Relaxed structures from a DFT study of these cases:
- N on O's site near the interface of amorphous HfO2 on amorphous InGaZn4O7
- N on O's site with added H near the interface of amorphous HfO2 on amorphous InGaZn4O7

They can include metastable forms and reference structures, such as a clean host or a free molecule. Learned potentials proposed many of the starting structures, and made any amorphous part.

A periodic cell (Ga11HHf40In11NO156Zn44, charge +1, net moment 1 μB), relaxed in r2SCAN:
264
Lattice="11 0 0 0 11 0 0 0 26.5684" pbc="T T T"
O 4.383 8.592 0.127
O 2.939 6.458 0.648
O 10.943 7.105 0.555
In 1.49 2.505 0.836
O 6.765 8.956 0.918
O 9.709 9.486 0.881
Zn 7.329 7.097 1.112
Zn 0.146 10.779 1.05
O 6.168 5.536 1.321
Zn 5.902 1.775 1.428
Zn 2.847 8.354 1.431
O 1.284 4.463 1.463
O 1.85 9.951 1.483
O 5.165 10.961 1.53
In 7.981 10.502 1.585
O 10.866 1.566 2.02
Zn 4.418 6.014 1.956
Zn 3.319 0.042 2.146
Zn 10.16 7.923 2.171
O 7.806 1.432 2.311
O 2.632 1.849 2.469
Zn 5.528 9.133 2.506
O 5.421 3.212 2.602
O 8.906 4.121 2.662
Zn 6.931 4.353 2.688
Ga 9.306 2.357 2.759
O 8.42 7.248 2.785
O 4.223 7.797 2.867
Zn 1.474 5.172 3.2
O 3.453 5.407 3.594
O 7.037 9.951 3.582
Zn 0.988 1.832 3.707
In 3.74 3.203 3.73
O 0.117 6.508 3.65
O 10.242 9.18 3.906
O 3.979 10.593 4.016
In 9.056 5.697 4.106
Zn 5.781 0.227 4.389
O 1.721 3.516 4.43
Zn 8.195 8.666 4.417
O 9.96 1.887 4.51
O 7.105 4.877 4.618
Ga 3.611 7.038 4.587
O 2.186 8.359 4.572
Zn 10.12 10.95 4.7
Ga 0.397 7.97 4.751
O 5.03 2.064 5.05
O 1.26 0.298 5.102
Ga 2.729 10.036 5.166
Zn 6.37 3.365 5.467
O 8.268 7.201 5.67
O 5.033 7.382 5.709
Zn 1.055 4.692 5.881
O 10.059 4.964 5.858
Zn 9.567 3.068 6.094
Zn 6.525 6.154 6.056
O 8.904 10.423 6.115
O 2.39 6.095 6.216
O 5.992 10.825 6.394
Ga 1.193 1.354 6.644
O 0.101 7.972 6.568
O 7.774 2.421 6.744
Zn 4.685 1.304 6.778
Zn 5.33 8.96 6.794
Ga 7.67 0.499 6.936
O 0.475 3.003 6.931
O 5.393 4.538 6.891
O 3.252 9.474 6.896
In 9.486 6.594 7.294
O 2.864 1.122 7.408
Zn 3.739 5.348 7.441
Zn 10.195 9.599 7.358
Zn 2.042 7.722 7.454
O 0.12 0.328 7.753
O 7.706 5.516 8.006
In 6.627 3.654 8.407
O 6.273 8.322 8.397
O 5.255 2.025 8.514
Ga 2.669 10.463 8.489
O 7.67 0.249 8.748
Zn 0.727 3.948 8.672
O 10.766 5.643 8.696
O 3.461 6.893 8.793
O 9.412 8.442 8.767
O 2.67 4.164 8.885
O 1.47 9.082 8.881
Zn 3.351 2.366 9.198
Ga 0.264 1.048 9.454
Zn 5.763 0.516 9.608
In 6.761 6.499 9.576
Zn 4.58 8.31 9.648
O 4.198 10.245 9.627
O 2.058 0.801 9.839
In 7.708 9.348 9.819
O 10.787 2.736 9.87
H 1.206 7.128 9.926
O 5.428 4.913 10.058
In 10.924 9.143 10.309
O 10.06 0.067 10.408
Zn 8.279 1.329 10.447
O 7.4 3.099 10.404
In 3.407 5.502 10.433
Ga 10.243 5.892 10.406
O 0.703 7.155 10.764
O 8.45 6.136 10.879
O 6.268 8.057 10.923
O 4.074 2.147 11.049
O 6.929 10.994 11.12
Zn 5.612 3.339 11.375
In 3.343 0.041 11.533
O 9.084 8.892 11.5
Zn 8.464 4.237 11.595
O 3.783 7.305 11.588
Zn 10.697 2.64 11.849
N 10.503 4.605 11.763
O 1.521 9.884 11.896
O 2.476 4.702 12.147
Zn 2.151 8.11 12.167
Zn 9.403 10.663 12.314
O 9.059 1.606 12.364
Zn 2.738 2.697 12.407
Zn 8.296 7.425 12.52
Ga 5.216 8.018 12.584
O 4.746 9.811 12.601
O 1.019 1.858 12.978
Zn 6.422 10.819 12.98
Zn 0.696 5.405 13.106
O 5.18 3.989 13.193
O 6.563 7.017 13.4
O 3.703 0.967 13.458
O 8.213 4.114 13.519
O 1.44 7.145 13.648
Zn 1.039 10.891 13.711
O 6.558 1.626 13.848
Zn 3.548 4.971 13.807
O 9.554 6.671 13.841
Ga 8.282 2.296 13.948
Zn 6.521 5.095 13.94
O 10.223 9.969 13.914
Zn 10.759 8.105 14.312
O 7.213 9.573 14.274
O 2.925 3.168 14.423
O 4.527 8.143 14.611
Zn 4.076 10.264 14.58
Hf 4.802 2.216 14.715
O 10.963 4.291 14.66
O 2.195 9.7 14.831
Hf 1.103 2.668 15.025
O 9.382 1.537 15.219
Hf 9.279 5.26 15.308
Hf 2.588 7.704 15.383
Hf 8.781 10.275 15.431
O 3.054 5.739 15.489
Hf 6.535 7.832 15.525
O 1.006 0.816 15.603
O 7.259 5.879 15.594
O 4.754 0.651 16.016
O 5.05 3.758 16.058
O 0.655 7.849 16.095
O 8.484 8.315 16.131
O 8.181 3.727 16.169
O 7.558 0.444 16.55
O 10.303 9.935 16.673
O 1.819 3.281 16.829
Hf 1.357 10.245 16.881
O 5.378 6.568 16.994
O 5.872 9.096 16.986
O 9.788 5.981 17.088
O 2.947 8.757 17.116
Hf 8.746 2.07 17.231
Hf 3.351 4.627 17.2
Hf 6.596 4.704 17.361
Hf 10.178 7.951 17.509
Hf 5.845 0.058 17.668
O 1.944 0.674 18.1
O 10.234 3.481 18.059
Hf 4.481 7.908 18.182
O 10.151 0.989 18.306
O 7.241 2.861 18.314
O 2.975 6.251 18.367
Hf 0.89 2.275 18.532
O 4.889 4.28 18.516
O 0.514 9.239 18.625
O 7.676 5.799 18.716
O 8.812 8.638 18.934
O 7.462 0.271 19.02
O 4.711 9.877 18.961
O 5.088 1.494 19.205
O 2.305 3.814 19.203
Hf 9.559 5.098 19.177
O 0.183 6.682 19.213
Hf 9.307 10.6 19.593
O 5.621 7.41 19.833
Hf 4.18 3.24 20.106
Hf 1.786 5.657 20.116
Hf 7.187 1.996 20.318
Hf 7.656 7.679 20.296
O 8.629 3.621 20.383
Hf 1.11 8.843 20.447
O 0.606 2.001 20.524
O 2.399 10.358 20.616
Hf 4.364 10.982 20.562
O 2.695 7.546 20.689
O 10.914 4.648 20.766
O 8.951 1.12 20.857
O 8.941 6.375 20.947
O 10.845 10.355 21.039
O 5.888 3.419 21.118
O 3.339 1.688 21.186
O 3.528 4.956 21.225
O 8.32 9.509 21.284
O 6.153 0.525 21.447
Hf 9.981 2.742 21.588
Hf 4.682 7.356 21.684
Hf 1.579 0.778 21.877
O 4.713 9.43 21.873
O 10.944 7.945 22.043
O 6.702 7.962 22.164
O 1.375 5.882 22.336
Hf 10.175 5.887 22.493
O 5.73 5.868 22.65
O 7.842 2.533 22.684
Hf 6.594 10.017 22.708
O 1.67 3.138 22.905
Hf 9.902 9.857 22.868
O 10.815 1.125 22.973
Hf 6.514 4.054 22.995
O 1.54 9.697 22.997
O 10.271 3.928 23.231
Hf 2.88 4.581 23.153
O 3.571 7.315 23.376
O 8.253 5.468 23.463
Hf 1.534 7.668 23.453
O 4.59 3.452 23.629
O 8.279 10.869 23.56
O 2.408 0.93 23.785
O 8.843 8.243 23.775
Hf 7.096 7.069 24.106
O 5.709 0.588 24.246
Hf 0.478 2.454 24.517
O 10.947 6.71 24.483
O 6.061 8.888 24.503
Hf 7.737 1.484 24.656
O 2.435 5.665 24.835
O 10.745 9.693 24.776
Hf 4.059 1.851 24.867
Zn 9.099 4.136 24.925
O 7.149 3.552 24.99
Hf 1.822 10.407 25.008
O 9.514 2.081 25.146
O 5.589 6.098 25.26
O 2.12 8.392 25.28
O 2.363 2.921 25.537
Hf 3.898 7.138 25.466
Hf 9.84 8.09 25.65
O 10.95 4.105 25.749
O 3.645 0.008 25.799
O 8.176 6.998 25.917
O 0.814 0.878 26.052
Hf 5.546 10.165 26.071
O 7.265 0.38 26.326
Zn 5.883 4.384 26.282
O 5.062 2.599 26.408
Hf 1.076 5.635 26.397

A periodic cell (Ga11HHf40In11NO156Zn44, charge +1, net moment 1 μB), relaxed in r2SCAN:
264
Lattice="11 0 0 0 11 0 0 0 26.5684" pbc="T T T"
O 4.378 8.595 0.146
O 10.94 7.101 0.561
O 2.94 6.453 0.666
In 1.472 2.499 0.849
O 6.765 8.952 0.922
O 9.707 9.481 0.881
Zn 7.335 7.094 1.122
Zn 0.143 10.772 1.059
O 6.173 5.535 1.317
Zn 5.903 1.774 1.433
O 1.276 4.457 1.481
Zn 2.85 8.346 1.459
O 1.858 9.95 1.458
O 5.166 10.961 1.531
In 7.981 10.495 1.593
O 10.859 1.554 2.028
Zn 4.425 6.001 1.969
Zn 3.319 0.039 2.148
Zn 10.168 7.919 2.184
O 7.801 1.427 2.318
O 2.63 1.842 2.471
Zn 5.53 9.124 2.515
O 5.409 3.225 2.581
O 8.909 4.114 2.661
Zn 6.934 4.35 2.685
Ga 9.301 2.349 2.77
O 8.426 7.245 2.786
O 4.229 7.785 2.877
Zn 1.479 5.164 3.218
O 3.457 5.397 3.603
O 7.043 9.94 3.583
Zn 0.989 1.825 3.712
In 3.742 3.195 3.731
O 0.122 6.5 3.655
O 10.257 9.166 3.911
O 3.987 10.577 4.008
In 9.061 5.693 4.106
Zn 5.787 0.218 4.386
O 1.726 3.503 4.439
Zn 8.207 8.669 4.436
O 9.96 1.874 4.515
O 7.11 4.87 4.611
Ga 3.609 7.029 4.599
O 2.191 8.356 4.562
Zn 10.138 10.937 4.706
Ga 0.41 7.954 4.766
O 5.044 2.051 5.03
O 1.266 0.289 5.092
Ga 2.738 10.028 5.166
Zn 6.384 3.351 5.453
O 8.284 7.19 5.666
O 5.042 7.364 5.711
Zn 1.057 4.68 5.893
O 10.062 4.952 5.856
Zn 9.57 3.059 6.099
Zn 6.539 6.143 6.059
O 8.902 10.398 6.103
O 2.381 6.095 6.208
O 6.001 10.826 6.394
Ga 1.195 1.347 6.636
O 0.112 7.951 6.581
O 7.776 2.413 6.736
Zn 4.69 1.306 6.766
Zn 5.334 8.954 6.786
Ga 7.683 0.493 6.925
O 0.471 2.992 6.931
O 5.388 4.501 6.862
O 3.277 9.483 6.888
In 9.489 6.571 7.301
O 2.869 1.128 7.386
Zn 3.756 5.345 7.387
Zn 10.197 9.578 7.351
Zn 2.031 7.696 7.522
O 0.12 0.304 7.723
O 7.674 5.516 7.974
In 6.619 3.652 8.398
O 6.314 8.34 8.379
O 5.247 2.028 8.508
Ga 2.686 10.469 8.474
O 7.7 0.259 8.742
Zn 0.695 3.921 8.684
O 10.71 5.588 8.722
O 3.555 6.908 8.711
O 9.405 8.399 8.745
O 2.644 4.175 8.865
O 1.499 9.09 8.884
Zn 3.34 2.383 9.185
Ga 0.271 0.965 9.444
Zn 5.778 0.521 9.58
In 6.769 6.498 9.566
Zn 4.61 8.334 9.606
O 4.216 10.258 9.614
O 2.075 0.817 9.814
O 10.741 2.658 9.836
In 7.719 9.351 9.807
O 5.417 4.921 10.041
In 3.385 5.567 10.348
In 10.929 8.973 10.275
Zn 8.278 1.324 10.435
O 7.389 3.096 10.397
Ga 10.271 5.931 10.44
O 10.105 10.945 10.388
O 8.444 6.104 10.884
O 6.252 8.052 10.898
O 4.06 2.165 11.048
O 6.915 0 11.102
O 0.563 7.132 11.052
Zn 5.59 3.367 11.355
In 3.38 0.062 11.519
O 9.018 8.874 11.491
Zn 8.454 4.235 11.578
O 3.768 7.324 11.56
Zn 10.701 2.586 11.776
N 10.514 4.571 11.831
O 1.576 9.967 11.935
O 2.539 4.733 12.102
Zn 2.144 8.173 12.087
O 9.069 1.573 12.334
Zn 9.459 10.622 12.268
Zn 2.735 2.713 12.398
Zn 8.3 7.407 12.52
Ga 5.214 8.014 12.543
Zn 0.891 5.731 12.643
O 4.756 9.807 12.613
O 1.008 1.907 12.977
Zn 6.442 10.803 12.962
O 5.178 3.975 13.199
O 6.544 7.017 13.392
O 3.709 0.972 13.465
O 8.212 4.107 13.511
H 10.53 4.214 13.66
O 1.515 7.236 13.67
Zn 1.071 10.857 13.703
O 6.567 1.608 13.847
Zn 3.556 4.97 13.816
Ga 8.286 2.282 13.912
Zn 6.525 5.099 13.904
O 9.534 6.679 13.884
O 10.233 9.958 13.898
Zn 10.783 8.094 14.311
O 7.197 9.566 14.291
O 2.92 3.168 14.423
O 10.785 4.206 14.613
O 4.529 8.155 14.647
Zn 4.086 10.266 14.578
Hf 4.812 2.209 14.707
O 2.215 9.715 14.903
Hf 1.113 2.632 15.019
O 9.373 1.541 15.208
Hf 9.184 5.378 15.412
Hf 2.599 7.71 15.421
Hf 8.783 10.278 15.408
O 3.044 5.734 15.49
Hf 6.5 7.86 15.525
O 1.033 0.812 15.576
O 7.213 5.891 15.6
O 4.768 0.658 16.023
O 5.026 3.753 16.064
O 0.654 7.818 16.116
O 8.493 8.305 16.132
O 8.172 3.762 16.2
O 7.569 0.433 16.556
O 10.326 9.944 16.616
O 1.731 3.341 16.804
Hf 1.374 10.269 16.904
O 5.351 6.565 17.011
O 5.867 9.096 17.001
Hf 8.732 2.076 17.223
Hf 3.328 4.623 17.2
O 9.808 6.01 17.173
O 2.918 8.763 17.185
Hf 6.552 4.68 17.384
Hf 10.173 8.013 17.514
Hf 5.853 0.06 17.683
O 1.95 0.736 18.078
O 10.203 3.496 18.078
Hf 4.472 7.902 18.212
O 10.141 1 18.287
O 7.211 2.83 18.312
O 2.965 6.239 18.363
O 4.86 4.257 18.527
Hf 0.861 2.303 18.55
O 0.42 9.36 18.64
O 7.643 5.761 18.72
O 8.784 8.649 18.931
O 7.466 0.256 19.032
O 4.723 9.872 18.971
O 5.075 1.48 19.219
O 2.294 3.806 19.198
Hf 9.514 5.092 19.216
O 0.263 6.837 19.317
Hf 9.332 10.6 19.592
O 5.63 7.417 19.85
Hf 4.163 3.215 20.121
Hf 1.802 5.662 20.129
Hf 7.175 1.971 20.326
Hf 7.651 7.714 20.328
O 8.614 3.616 20.385
Hf 1.066 8.77 20.416
O 0.596 1.989 20.534
O 2.378 10.314 20.583
Hf 4.338 10.958 20.568
O 2.724 7.551 20.671
O 10.912 4.66 20.75
O 8.955 1.114 20.854
O 8.941 6.389 20.942
O 5.876 3.402 21.12
O 10.851 10.331 21.059
O 3.311 1.659 21.196
O 3.532 4.957 21.216
O 8.327 9.51 21.292
O 6.136 0.514 21.45
Hf 9.972 2.732 21.601
Hf 4.676 7.364 21.696
Hf 1.561 0.716 21.869
O 4.689 9.432 21.902
O 10.931 7.957 22.072
O 6.691 7.981 22.185
O 1.377 5.904 22.332
Hf 10.179 5.893 22.501
O 5.733 5.867 22.645
O 7.845 2.528 22.677
Hf 6.563 10.037 22.746
O 1.692 3.196 22.943
Hf 9.879 9.853 22.875
O 10.809 1.132 22.962
Hf 6.521 4.054 22.989
O 1.587 9.7 23.014
O 10.275 3.934 23.224
Hf 2.909 4.625 23.165
O 3.559 7.278 23.382
O 8.255 5.475 23.453
Hf 1.526 7.682 23.473
O 4.601 3.457 23.634
O 8.268 10.873 23.568
O 2.358 0.957 23.797
O 8.827 8.248 23.791
Hf 7.09 7.065 24.116
O 5.712 0.571 24.239
Hf 0.509 2.447 24.51
O 10.938 6.705 24.486
O 6.039 8.875 24.523
Hf 7.74 1.49 24.673
O 10.755 9.673 24.766
Hf 4.05 1.86 24.866
Zn 9.117 4.13 24.925
O 2.433 5.662 24.861
O 7.164 3.561 24.983
Hf 1.825 10.408 25.027
O 9.524 2.078 25.129
O 5.581 6.091 25.26
O 2.125 8.389 25.293
Hf 3.894 7.14 25.486
O 2.382 2.907 25.573
Hf 9.835 8.085 25.66
O 3.65 0.009 25.785
O 10.966 4.09 25.751
O 8.174 6.985 25.921
O 0.805 0.873 26.059
Hf 5.545 10.162 26.085
O 7.272 0.374 26.328
Zn 5.892 4.381 26.281
O 5.095 2.582 26.387
Hf 1.076 5.627 26.417

A periodic cell (Ga11HHf40In11NO156Zn44, charge +1, net moment 1 μB), relaxed in r2SCAN:
264
Lattice="11 0 0 0 11 0 0 0 26.5684" pbc="T T T"
O 4.4 8.605 0.132
O 10.949 7.108 0.55
O 2.958 6.467 0.657
In 1.464 2.514 0.851
O 6.781 8.969 0.911
O 9.72 9.49 0.869
Zn 7.342 7.109 1.112
Zn 0.153 10.783 1.056
O 6.178 5.549 1.309
Zn 5.902 1.795 1.433
Zn 2.866 8.365 1.433
O 1.875 9.969 1.442
O 1.289 4.477 1.485
O 5.173 10.979 1.515
In 7.996 10.515 1.579
O 10.856 1.569 2.029
Zn 4.429 6.013 1.966
Zn 3.328 0.064 2.143
Zn 10.171 7.927 2.174
O 7.802 1.448 2.304
O 2.623 1.862 2.481
Zn 5.544 9.152 2.497
O 5.397 3.251 2.576
O 8.904 4.133 2.674
Zn 6.929 4.369 2.689
Ga 9.3 2.368 2.772
O 8.427 7.264 2.784
O 4.245 7.811 2.862
Zn 1.476 5.189 3.224
O 3.455 5.436 3.619
O 0.119 6.525 3.65
O 7.051 9.966 3.574
Zn 0.987 1.853 3.719
In 3.734 3.223 3.736
O 10.262 9.193 3.902
O 3.994 10.596 3.999
In 9.051 5.719 4.117
Zn 5.794 0.247 4.374
Zn 8.211 8.693 4.436
O 9.963 1.899 4.517
O 1.722 3.537 4.451
O 7.095 4.898 4.613
Ga 3.639 7.08 4.58
O 2.2 8.373 4.576
Zn 10.141 10.959 4.706
Ga 0.41 7.978 4.76
O 5.035 2.076 5.03
O 1.272 0.317 5.105
Ga 2.746 10.055 5.165
Zn 6.368 3.381 5.46
O 8.268 7.215 5.674
O 5.051 7.405 5.714
Zn 1.052 4.71 5.919
O 10.053 4.987 5.867
Zn 9.571 3.092 6.101
Zn 6.53 6.165 6.074
O 8.905 10.426 6.103
O 2.37 6.112 6.288
O 6.02 10.863 6.38
Ga 1.183 1.384 6.646
O 0.091 7.968 6.566
O 7.774 2.452 6.729
Zn 5.369 9.006 6.75
Zn 4.68 1.316 6.761
Ga 7.697 0.535 6.926
O 0.463 3.029 6.947
O 5.375 4.543 6.873
O 3.322 9.53 6.876
In 9.473 6.605 7.32
Zn 10.218 9.609 7.348
O 2.857 1.165 7.403
Zn 3.728 5.328 7.458
Zn 1.999 7.682 7.539
O 0.095 0.356 7.73
O 7.655 5.546 8.005
In 6.611 3.67 8.396
O 6.346 8.361 8.375
O 5.241 2.052 8.488
Ga 2.683 10.49 8.451
O 7.705 0.31 8.741
Zn 0.664 3.952 8.719
O 9.41 8.437 8.735
O 10.68 5.619 8.753
O 3.527 6.927 8.844
O 1.478 9.121 8.804
O 2.63 4.177 8.882
Zn 3.328 2.383 9.204
Ga 0.26 0.997 9.46
Zn 4.648 8.381 9.488
Zn 5.731 0.594 9.633
In 6.738 6.478 9.616
O 4.206 10.268 9.591
O 2.058 0.796 9.835
In 7.711 9.389 9.75
O 10.742 2.678 9.877
O 5.376 4.894 10.044
In 10.962 9.01 10.263
Zn 8.264 1.339 10.437
O 7.384 3.112 10.396
In 3.341 5.528 10.426
O 10.113 10.943 10.391
Ga 10.271 5.983 10.485
O 8.41 6.147 10.945
O 6.063 7.985 10.922
O 4.11 2.075 11.028
O 0.526 7.2 11.048
O 6.882 10.992 11.085
Zn 5.588 3.344 11.353
O 8.924 8.91 11.463
In 3.336 10.974 11.512
Zn 8.44 4.24 11.585
Zn 10.692 2.644 11.843
N 10.456 4.608 11.819
O 1.582 9.818 11.926
O 2.402 4.537 12.055
O 3.667 6.896 12.092
Zn 2.02 7.965 12.175
Zn 9.429 10.628 12.248
O 9.057 1.571 12.322
Zn 2.756 2.601 12.401
Zn 8.034 7.574 12.46
Ga 5.095 7.942 12.634
O 4.702 9.746 12.603
Zn 6.386 10.765 12.94
O 0.997 1.836 12.981
Zn 0.843 5.296 13.055
H 9.815 6.152 13.144
O 5.186 3.969 13.178
O 3.683 0.935 13.457
O 8.229 4.085 13.541
O 6.48 6.978 13.454
Zn 3.577 5.075 13.633
Zn 1.054 10.863 13.688
O 6.541 1.587 13.814
O 1.36 7.065 13.767
Ga 8.271 2.247 13.906
O 9.422 6.69 13.854
O 10.218 9.938 13.862
Zn 6.531 5.043 13.979
O 7.211 9.516 14.213
Zn 10.792 8.13 14.338
O 2.937 3.196 14.4
Zn 4.04 10.243 14.596
Hf 4.795 2.212 14.687
O 10.956 4.318 14.681
O 4.505 8.191 14.714
O 2.149 9.664 14.873
Hf 1.119 2.677 14.998
O 9.341 1.499 15.21
O 3.124 5.729 15.416
Hf 2.567 7.677 15.445
Hf 8.753 10.273 15.356
Hf 9.27 5.153 15.467
O 1.017 0.829 15.587
O 7.286 5.848 15.629
Hf 6.502 7.8 15.55
O 4.734 0.653 16.015
O 5.094 3.735 16.045
O 8.489 8.286 16.081
O 8.191 3.677 16.229
O 0.626 7.825 16.152
O 7.503 0.415 16.476
O 10.277 9.94 16.587
O 1.814 3.298 16.812
Hf 1.325 10.278 16.888
O 5.38 6.561 17.005
O 5.876 9.085 16.997
Hf 3.372 4.609 17.121
O 9.797 5.985 17.182
O 2.889 8.766 17.189
Hf 8.697 1.965 17.281
Hf 6.58 4.684 17.407
Hf 10.116 8.006 17.495
Hf 5.833 0.056 17.65
O 1.961 0.7 18.084
O 10.218 3.47 18.076
Hf 4.463 7.903 18.201
O 10.187 0.977 18.274
O 2.965 6.221 18.281
O 7.243 2.888 18.353
Hf 0.899 2.296 18.525
O 4.87 4.262 18.503
O 0.323 9.39 18.651
O 7.657 5.788 18.753
O 7.557 0.368 18.918
O 8.724 8.665 18.892
O 4.739 9.863 18.958
O 5.089 1.475 19.195
O 2.311 3.794 19.209
Hf 9.531 5.066 19.218
O 0.297 6.862 19.318
Hf 9.375 10.579 19.584
O 5.632 7.408 19.828
Hf 4.176 3.212 20.098
Hf 1.835 5.66 20.086
Hf 7.206 1.985 20.338
Hf 7.656 7.682 20.298
O 8.639 3.627 20.411
Hf 1.074 8.75 20.382
O 0.635 1.979 20.521
Hf 4.351 10.954 20.549
O 2.77 7.555 20.587
O 2.394 10.296 20.559
O 10.948 4.658 20.729
O 8.991 1.112 20.838
O 8.984 6.397 20.929
O 5.885 3.405 21.109
O 10.884 10.33 21.06
O 3.336 1.649 21.193
O 3.562 4.98 21.186
O 8.354 9.505 21.264
O 6.176 0.487 21.397
Hf 10.025 2.72 21.584
Hf 4.686 7.369 21.673
Hf 1.586 0.692 21.855
O 4.701 9.435 21.891
O 10.956 7.977 22.065
O 6.707 7.98 22.158
O 1.403 5.935 22.305
Hf 10.212 5.89 22.481
O 5.742 5.872 22.631
O 7.835 2.511 22.659
Hf 6.581 10.031 22.726
O 10.837 1.143 22.945
Hf 9.886 9.853 22.857
O 1.729 3.244 22.956
Hf 6.539 4.059 22.977
O 1.643 9.713 23.017
Hf 2.95 4.67 23.143
O 10.297 3.935 23.205
O 8.273 5.478 23.434
O 3.563 7.274 23.36
Hf 1.533 7.7 23.475
O 8.28 10.875 23.549
O 4.621 3.474 23.63
O 2.352 0.986 23.798
O 8.835 8.255 23.777
Hf 7.106 7.066 24.097
O 5.726 0.576 24.215
Hf 0.545 2.455 24.495
O 10.949 6.706 24.476
O 6.049 8.875 24.504
Hf 7.756 1.497 24.652
O 10.779 9.663 24.739
Hf 4.062 1.879 24.857
Zn 9.143 4.129 24.907
O 2.449 5.672 24.857
O 7.188 3.569 24.969
Hf 1.844 10.42 25.027
O 9.545 2.083 25.099
O 5.595 6.095 25.244
O 2.143 8.396 25.295
Hf 3.913 7.149 25.473
O 2.403 2.907 25.593
Hf 9.845 8.089 25.648
O 10.989 4.092 25.747
O 3.671 0.02 25.766
O 8.182 6.994 25.91
O 0.813 0.878 26.056
Hf 5.564 10.174 26.063
O 7.291 0.376 26.307
Zn 5.914 4.392 26.269
O 5.123 2.591 26.372
Hf 1.093 5.635 26.412
